Relaxed point defects in MgSi (P21/m)

Each is one defect in a periodic cell, named by the atoms that it adds and removes. Nearby atoms may have rearranged, and its site needn't be the most stable one. Unless it was free, the lattice is the bulk crystal's, which may come from another functional.

One interstitial N atom (Mg24NSi24), relaxed in r2SCAN with the lattice free:
49
Lattice="-3.6204 0.0001 -12.2789 8.7829 7.2178 12.2708 17.5658 -0.0002 24.5416" pbc="T T T"
Si 0.185 0.922 -5.641
Si 2.722 2.761 -2.611
Si 3.916 0.963 -1.667
Si 3.94 4.519 -1.572
Mg 1.37 0.914 -0.719
Mg 3.762 2.717 0.646
Si 2.403 0.892 2.462
Mg 4.987 4.485 3.39
Mg 4.91 0.898 3.461
Mg 7.553 6.314 4.742
Mg 7.563 2.723 4.753
Si 5.011 2.703 5.644
Si 8.974 0.903 6.582
Si 8.968 4.488 6.63
Mg 6.417 4.49 7.449
Mg 6.422 0.921 7.493
Mg 8.96 2.71 8.844
Mg 9.002 6.314 8.826
Si 11.505 2.649 9.66
Si 11.551 6.314 9.684
Si 12.699 4.447 10.603
Si 12.722 0.891 10.699
Mg 10.083 0.844 11.529
Mg 10.153 4.496 11.552
Mg 12.726 6.314 12.778
Mg 12.545 2.693 12.917
Si 9.964 2.678 13.825
Si 9.983 6.314 13.758
Si 15.075 6.314 14.197
Si 11.186 4.518 14.733
Si 11.202 0.938 14.909
Mg 13.77 0.925 15.661
Mg 13.693 4.512 15.731
Mg 16.346 2.687 17.024
Mg 16.317 6.314 17.09
Si 13.794 2.707 17.914
Si 13.756 6.314 17.974
Si 17.757 4.507 18.853
Mg 15.2 0.92 19.72
Mg 15.205 4.489 19.764
Mg 17.743 2.7 21.114
Mg 17.776 6.314 21.073
Si 20.375 6.314 21.904
Mg 18.866 4.566 23.8
N 18.458 6.314 24.771
Mg 21.229 6.314 25.272
Si 18.747 2.732 26.095
Si 19.985 4.472 27.18
Si 22.565 6.314 30.147

One interstitial He atom (HeMg36Si36), relaxed in r2SCAN with the lattice free:
73
Lattice="10.3565 0 -0.0487 0 10.8523 0 -6.7594 0 12.2254" pbc="T T T"
Mg 8.972 2.709 0.645
Mg 8.976 6.306 0.638
Mg 8.976 9.965 0.638
Mg 3.776 2.709 0.679
Mg 3.764 6.084 0.668
Mg 3.764 10.187 0.668
He 4.746 8.136 1.117
Si 1.186 2.709 1.536
Si 6.369 2.709 1.503
Si 6.39 6.245 1.506
Si 1.191 6.317 1.549
Si 1.191 9.954 1.549
Si 6.39 10.026 1.506
Si 7.581 0.932 2.525
Si 7.581 4.487 2.525
Si 7.481 8.136 2.485
Si 2.371 0.912 2.566
Si 2.371 4.507 2.566
Si 2.334 8.136 2.596
Mg -0.226 0.918 3.381
Mg 4.958 0.9 3.357
Mg -0.226 4.501 3.381
Mg 4.958 4.519 3.357
Mg -0.266 8.136 3.379
Mg 4.912 8.136 3.522
Mg 2.367 2.709 4.744
Mg 7.54 2.709 4.726
Mg 2.357 6.314 4.746
Mg 7.534 6.321 4.696
Mg 2.357 9.958 4.746
Mg 7.534 9.951 4.696
Si -0.187 2.709 5.629
Si 4.983 2.709 5.597
Si -0.202 6.321 5.611
Si 4.995 6.307 5.627
Si -0.202 9.951 5.611
Si 4.995 9.964 5.627
Si -1.385 0.903 6.582
Si 3.79 0.909 6.571
Si -1.385 4.516 6.582
Si 3.79 4.51 6.571
Si -1.387 8.136 6.563
Si 3.81 8.136 6.566
Mg 1.24 8.136 7.44
Mg -3.934 0.9 7.471
Mg 1.236 0.901 7.455
Mg -3.934 4.519 7.471
Mg 1.236 4.518 7.455
Mg -3.924 8.136 7.479
Mg -1.343 2.709 8.807
Mg 3.82 2.709 8.797
Mg -1.34 6.338 8.802
Mg 3.842 6.325 8.804
Mg -1.34 9.934 8.802
Mg 3.842 9.946 8.804
Si -3.968 2.709 9.646
Si 1.223 2.709 9.633
Si 1.238 6.337 9.63
Si 1.238 9.934 9.63
Si -3.944 6.323 9.656
Si -3.944 9.949 9.656
Si -2.764 0.919 10.637
Si 2.414 0.902 10.639
Si -2.764 4.5 10.637
Si 2.414 4.517 10.639
Si 2.455 8.136 10.648
Si -2.766 8.136 10.657
Mg -0.138 8.136 11.44
Mg -5.378 0.92 11.516
Mg -0.178 0.912 11.476
Mg -5.378 4.499 11.516
Mg -0.178 4.507 11.476
Mg -5.311 8.136 11.585

One interstitial Ni atom (Mg36NiSi36), relaxed in r2SCAN with the lattice free:
73
Lattice="10.3904 0 -0.0078 0 10.8532 0 -6.7346 0 12.1667" pbc="T T T"
Mg 3.822 2.71 0.709
Mg 9.018 2.71 0.665
Mg 8.985 6.23 0.726
Mg 3.799 6.327 0.663
Mg 3.799 9.945 0.663
Mg 8.985 10.043 0.726
Si 6.404 2.71 1.531
Si 1.197 6.313 1.506
Si 6.367 6.315 1.54
Si 1.197 9.959 1.506
Si 6.367 9.958 1.54
Si 1.207 2.71 1.551
Si 2.397 0.89 2.542
Si 7.577 0.905 2.548
Si 2.397 4.529 2.542
Si 7.577 4.515 2.548
Si 2.376 8.136 2.498
Si 7.558 8.136 2.52
Mg -0.245 8.136 3.322
Mg -0.224 0.904 3.353
Mg 4.962 0.882 3.378
Mg -0.224 4.516 3.353
Mg 4.962 4.537 3.378
Mg 4.949 8.136 3.369
Mg 2.371 2.71 4.696
Mg 7.586 2.71 4.721
Mg 7.517 6.334 4.709
Mg 2.365 6.36 4.705
Mg 2.365 9.913 4.705
Mg 7.517 9.939 4.709
Si -0.183 2.71 5.586
Si 5.025 2.71 5.564
Si -0.239 6.32 5.556
Si 4.971 6.371 5.644
Si 4.971 9.901 5.644
Si -0.239 9.952 5.556
Si 3.807 0.927 6.499
Si 3.807 4.493 6.499
Si -1.477 8.136 6.505
Si -1.375 0.913 6.561
Si -1.375 4.506 6.561
Si 3.749 8.136 6.687
Mg 1.07 8.136 7.163
Mg -3.924 0.935 7.405
Mg 1.251 0.942 7.429
Mg -3.924 4.485 7.405
Mg 1.251 4.478 7.429
Mg -3.982 8.136 7.509
Mg -1.297 2.71 8.804
Mg 3.893 2.71 8.775
Mg 4.034 5.967 8.792
Mg -1.242 6.324 8.793
Ni 2.851 8.136 8.751
Mg -1.242 9.949 8.793
Mg 4.034 10.306 8.792
Si -3.907 2.71 9.627
Si 1.281 2.71 9.605
Si -3.854 6.276 9.64
Si 1.391 6.439 9.575
Si 1.391 9.834 9.575
Si -3.854 9.997 9.64
Si -2.669 0.929 10.648
Si 2.46 0.894 10.602
Si -2.669 4.49 10.648
Si 2.46 4.525 10.602
Si -2.717 8.136 10.607
Si 2.444 8.136 10.937
Mg -5.324 8.136 11.367
Mg -5.31 0.931 11.486
Mg -0.114 0.923 11.48
Mg -5.31 4.488 11.486
Mg -0.114 4.496 11.48
Mg -0.158 8.136 11.5

One interstitial O atom (Mg36OSi36), relaxed in r2SCAN with the lattice free:
73
Lattice="10.3738 0 -0.0625 0 10.818 0 -6.7855 0 12.2312" pbc="T T T"
Mg 3.789 2.723 0.646
Mg 8.977 2.751 0.649
Mg 3.789 6.289 0.646
Mg 8.977 6.26 0.649
Mg 3.784 9.915 0.647
Mg 8.96 9.915 0.706
Si 1.196 2.731 1.517
Si 6.366 2.724 1.487
Si 1.196 6.28 1.517
Si 6.366 6.288 1.487
Si 1.188 9.915 1.517
Si 6.352 9.915 1.502
Si 2.371 0.909 2.507
Si 7.55 0.913 2.479
Si 2.39 4.506 2.545
Si 7.578 4.506 2.509
Si 2.371 8.102 2.507
Si 7.55 8.099 2.479
Mg 4.945 0.91 3.33
Mg 4.965 4.506 3.326
Mg 4.945 8.102 3.33
Mg -0.239 0.933 3.352
Mg -0.222 4.506 3.389
Mg -0.239 8.079 3.352
Mg 2.368 2.707 4.72
Mg 7.576 2.706 4.692
Mg 2.368 6.305 4.72
Mg 7.576 6.306 4.692
Mg 2.37 9.915 4.673
Mg 7.554 9.915 4.657
Si 5.02 2.72 5.545
Si 5.02 6.291 5.545
Si -0.217 9.915 5.515
Si -0.184 2.693 5.619
Si -0.184 6.318 5.619
Si 5.005 9.915 5.551
Si 3.837 0.926 6.486
Si 3.811 4.506 6.519
Si 3.837 8.085 6.486
Si -1.362 0.873 6.589
Si -1.364 4.506 6.578
Si -1.362 8.139 6.589
Mg 1.282 0.869 7.361
Mg -3.933 4.506 7.45
Mg 1.259 4.506 7.429
Mg 1.282 8.142 7.361
Mg -3.935 0.891 7.457
Mg -3.935 8.121 7.457
O 1.733 9.915 8.264
Mg 3.826 2.687 8.746
Mg 3.826 6.325 8.746
Mg 3.763 9.915 8.723
Mg -1.356 2.687 8.816
Mg -1.356 6.324 8.816
Mg -1.393 9.915 8.909
Si -3.981 2.707 9.631
Si 1.224 2.663 9.606
Si -3.981 6.305 9.631
Si 1.224 6.348 9.606
Si -4.016 9.915 9.65
Si 1.228 9.915 9.922
Si 2.385 4.506 10.585
Si -2.806 0.908 10.66
Si -2.789 4.506 10.651
Si -2.806 8.104 10.66
Si 2.418 0.943 10.768
Si 2.418 8.068 10.768
Mg -5.367 0.907 11.533
Mg -0.238 0.959 11.522
Mg -5.399 4.506 11.487
Mg -0.201 4.506 11.464
Mg -5.367 8.104 11.533
Mg -0.238 8.052 11.522

One interstitial B atom (BMg36Si36), relaxed in r2SCAN with the lattice free:
73
Lattice="10.4354 0 0.045 0 10.7908 0 -6.7036 0 12.1559" pbc="T T T"
Mg 3.896 2.724 0.697
Mg 3.896 6.235 0.697
Mg 3.869 9.875 0.686
Mg 9.144 2.75 0.777
Mg 9.144 6.208 0.777
Mg 9.117 9.875 0.883
Si 6.468 2.694 1.525
Si 6.468 6.265 1.525
Si 6.445 9.875 1.531
Si 1.31 2.746 1.613
Si 1.31 6.213 1.613
Si 1.264 9.875 1.569
Si 7.639 0.89 2.518
Si 7.639 8.069 2.518
Si 2.45 0.884 2.561
Si 2.536 4.479 2.643
Si 7.66 4.479 2.567
Si 2.45 8.075 2.561
Mg -0.198 0.894 3.374
Mg 5.034 0.896 3.388
Mg -0.176 4.479 3.365
Mg 5.084 4.479 3.419
Mg -0.198 8.065 3.374
Mg 5.034 8.063 3.388
Mg 7.611 9.875 4.709
Mg 2.45 2.684 4.779
Mg 7.636 2.685 4.755
Mg 2.45 6.275 4.779
Mg 7.636 6.273 4.755
Mg 2.414 9.875 4.767
Si -0.149 2.7 5.567
Si 5.07 2.685 5.647
Si -0.149 6.258 5.567
Si 5.07 6.274 5.647
Si -0.205 9.875 5.568
Si 5.063 9.875 5.617
Si -1.417 0.914 6.454
Si -1.417 8.045 6.454
Si 3.885 0.873 6.611
Si -1.313 4.479 6.577
Si 3.877 4.479 6.624
Si 3.885 8.085 6.611
Mg 1.26 1.019 7.334
Mg 1.26 7.939 7.334
Mg -3.937 0.894 7.428
Mg -3.893 4.479 7.415
Mg -3.937 8.064 7.428
Mg 1.302 4.479 7.528
Mg -1.514 9.875 8.604
Mg -1.225 2.63 8.8
Mg -1.225 6.329 8.8
Mg 3.987 2.693 8.859
Mg 3.987 6.266 8.859
Mg 3.842 9.875 8.929
Si 0.965 9.875 9.088
Si -3.859 2.699 9.634
Si -3.859 6.26 9.634
Si 1.388 2.566 9.701
Si 1.388 6.392 9.701
Si -3.951 9.875 9.67
Si -2.663 0.876 10.604
Si -2.622 4.479 10.602
Si -2.663 8.083 10.604
Si 2.553 4.479 10.674
B 2.104 9.875 10.675
Si 2.767 0.957 10.886
Si 2.767 8.002 10.886
Mg 0.007 0.722 11.304
Mg 0.007 8.236 11.304
Mg -5.265 4.479 11.47
Mg -0.038 4.479 11.469
Mg -5.157 0.986 11.593
Mg -5.157 7.973 11.593

One interstitial C atom (CMg36Si36), relaxed in r2SCAN with the lattice free:
73
Lattice="10.4083 0 -0.1267 0 10.8747 -0.0001 -6.8805 0.0001 12.1142" pbc="T T T"
Mg 8.982 2.679 0.538
Mg 8.982 6.38 0.538
Mg 3.765 2.7 0.591
Mg 3.765 6.359 0.591
Mg 3.766 9.967 0.641
Mg 8.979 9.967 0.598
Si 6.366 2.685 1.365
Si 6.366 6.374 1.365
Si 1.155 2.698 1.477
Si 1.155 6.361 1.477
Si 1.145 9.967 1.546
Si 6.37 9.967 1.45
Si 7.573 4.529 2.29
Si 7.597 0.897 2.413
Si 2.353 4.529 2.413
Si 7.597 8.162 2.413
Si 2.34 0.907 2.491
Si 2.34 8.152 2.491
Mg 4.976 4.529 3.159
Mg 4.956 0.905 3.253
Mg -0.257 4.529 3.275
Mg 4.956 8.154 3.252
Mg -0.251 0.797 3.505
Mg -0.251 8.262 3.505
Mg 7.592 2.767 4.502
Mg 7.592 6.292 4.502
Mg 2.366 2.757 4.614
Mg 2.366 6.302 4.614
Mg 7.567 9.967 4.649
Mg 2.344 9.967 4.758
Si 5.073 2.79 5.37
Si 5.073 6.269 5.37
Si -0.215 2.727 5.516
Si -0.215 6.332 5.516
Si 4.976 9.967 5.475
Si -0.008 9.967 6.164
Si 3.849 1.027 6.312
Si 3.849 8.032 6.312
Si 3.807 4.529 6.388
Si -1.455 0.937 6.494
Si -1.408 4.529 6.468
Si -1.455 8.122 6.494
Mg 1.356 1.267 7.28
Mg 1.226 4.529 7.33
Mg 1.356 7.792 7.28
Mg -4 0.962 7.372
Mg -3.97 4.529 7.352
Mg -4 8.097 7.372
C 1.373 9.967 7.487
Mg 3.603 9.967 8.333
Mg 3.786 2.74 8.625
Mg 3.786 6.319 8.625
Mg -1.443 2.717 8.692
Mg -1.443 6.342 8.692
Mg -1.554 9.967 8.712
Si 1.063 9.967 9.365
Si 1.148 2.732 9.548
Si 1.148 6.327 9.548
Si -4.159 9.967 9.518
Si -4.065 2.729 9.561
Si -4.065 6.329 9.561
Si 2.309 0.838 10.433
Si 2.309 8.221 10.433
Si -2.917 0.882 10.527
Si -2.859 4.529 10.538
Si 2.368 4.53 10.478
Si -2.917 8.177 10.527
Mg -0.305 0.857 11.307
Mg -0.281 4.53 11.345
Mg -0.305 8.202 11.307
Mg -5.523 0.884 11.398
Mg -5.461 4.529 11.406
Mg -5.523 8.175 11.398

One interstitial F atom (FMg36Si36), relaxed in r2SCAN with the lattice free:
73
Lattice="10.3657 0 -0.0506 0 10.8461 0 -6.7653 0 12.232" pbc="T T T"
Mg 3.793 2.738 0.668
Mg 8.995 2.782 0.655
Mg 3.793 6.297 0.668
Mg 8.995 6.253 0.655
Mg 3.781 9.941 0.655
Mg 8.935 9.941 0.745
Si 1.205 2.737 1.538
Si 6.365 2.758 1.542
Si 1.205 6.298 1.538
Si 6.365 6.277 1.542
Si 1.185 9.941 1.529
Si 6.297 9.941 1.62
Si 2.378 0.905 2.517
Si 7.548 0.917 2.486
Si 7.62 4.518 2.54
Si 2.378 8.13 2.517
Si 7.548 8.118 2.486
Si 2.403 4.518 2.561
Mg -0.229 0.938 3.374
Mg 4.932 0.91 3.388
Mg -0.188 4.518 3.413
Mg 4.976 4.518 3.357
Mg -0.229 8.097 3.374
Mg 4.932 8.125 3.388
Mg 2.392 2.706 4.737
Mg 7.606 2.731 4.719
Mg 2.392 6.329 4.737
Mg 7.606 6.304 4.719
Mg 2.378 9.941 4.697
Mg 7.556 9.941 4.674
Si -0.212 9.941 5.524
Si -0.161 2.703 5.636
Si 5.058 2.739 5.559
Si -0.161 6.332 5.636
Si 5.058 6.296 5.559
Si 5.005 9.941 5.608
Si 3.866 0.962 6.502
Si 3.826 4.518 6.528
Si 3.866 8.073 6.502
Si -1.334 0.878 6.611
Si -1.35 4.517 6.594
Si -1.334 8.157 6.611
Mg 1.297 0.945 7.417
Mg 1.263 4.517 7.435
Mg 1.297 8.09 7.417
Mg -3.914 0.892 7.486
Mg -3.92 4.517 7.473
Mg -3.914 8.143 7.486
F 2.001 9.941 7.821
Mg -1.353 2.705 8.835
Mg 3.84 2.698 8.752
Mg -1.353 6.33 8.835
Mg 3.84 6.337 8.752
Mg -1.309 9.941 8.936
Mg 3.728 9.941 8.872
Si 1.22 2.688 9.638
Si 1.22 6.347 9.638
Si -3.974 2.716 9.659
Si -3.974 6.319 9.659
Si -3.99 9.941 9.668
Si 1.069 9.941 10.362
Si 2.408 4.517 10.604
Si -2.787 0.912 10.668
Si 2.424 0.958 10.73
Si -2.773 4.517 10.674
Si -2.787 8.123 10.668
Si 2.424 8.077 10.73
Mg -5.379 4.517 11.511
Mg -0.189 4.517 11.494
Mg -5.359 0.922 11.555
Mg -5.359 8.113 11.555
Mg -0.279 1.059 11.656
Mg -0.279 7.976 11.657

One interstitial Li atom (LiMg36Si36), relaxed in r2SCAN with the lattice free:
73
Lattice="10.4405 0.0102 0.0964 0.0106 10.8771 -0.7988 -6.6455 -0.9044 12.4524" pbc="T T T"
Mg 3.924 9.118 0.333
Mg 9.229 8.863 0.45
Mg 3.912 5.502 0.598
Mg 9.136 5.508 0.667
Mg 3.919 1.88 0.868
Mg 9.223 2.158 0.949
Si 1.327 9.166 1.078
Si 6.547 9.184 1.076
Si 1.298 5.554 1.336
Si 6.504 5.559 1.365
Si 1.322 1.945 1.611
Si 6.542 1.93 1.614
Si 2.522 7.428 2.165
Si 7.718 7.431 2.218
Si 2.52 3.822 2.432
Si 7.713 3.833 2.487
Si 2.513 0.184 2.687
Si 7.771 0.186 2.702
Mg -0.111 7.479 3.007
Mg 5.089 7.499 3.024
Mg -0.116 3.903 3.269
Mg 5.084 3.886 3.294
Mg -0.116 0.241 3.494
Mg 5.112 0.246 3.528
Mg 2.509 9.417 4.2
Mg 7.729 9.42 4.236
Mg 2.504 5.796 4.473
Mg 7.717 5.804 4.536
Mg 2.501 2.154 4.726
Mg 7.717 2.158 4.763
Si -0.078 9.48 5.057
Si 5.138 9.488 5.086
Si -0.084 5.859 5.332
Si 5.126 5.865 5.367
Si -0.09 2.22 5.577
Si 5.127 2.219 5.619
Si -1.295 7.742 6.122
Si 3.928 7.753 6.177
Si -1.301 4.103 6.367
Si 3.929 4.107 6.428
Si -1.307 0.482 6.641
Si 3.917 0.484 6.709
Mg -3.886 7.808 6.973
Mg 1.338 7.814 7.032
Mg -3.889 4.166 7.226
Mg 1.338 4.168 7.259
Mg -3.894 0.545 7.499
Mg 1.327 0.552 7.559
Mg -1.269 9.72 8.205
Mg 3.943 9.726 8.268
Mg -1.269 6.059 8.429
Mg 3.971 6.086 8.501
Mg -1.274 2.483 8.691
Mg 3.966 2.473 8.771
Si -3.898 9.778 9.012
Si 1.284 9.786 9.093
Si -3.905 6.139 9.267
Si 1.343 6.139 9.308
Si -3.908 2.533 9.534
Si 1.337 2.541 9.577
Si -2.707 8.017 10.088
Si 2.513 8.042 10.181
Si -2.683 4.407 10.363
Si 2.551 4.413 10.431
Si -2.712 0.795 10.62
Si 2.508 0.788 10.719
Mg -0.168 7.814 10.847
Mg -5.304 8.081 10.831
Mg -5.297 4.46 11.101
Mg -0.08 4.464 11.128
Mg -0.173 1.109 11.345
Mg -5.31 0.843 11.366
Li 1.21 9.972 11.724
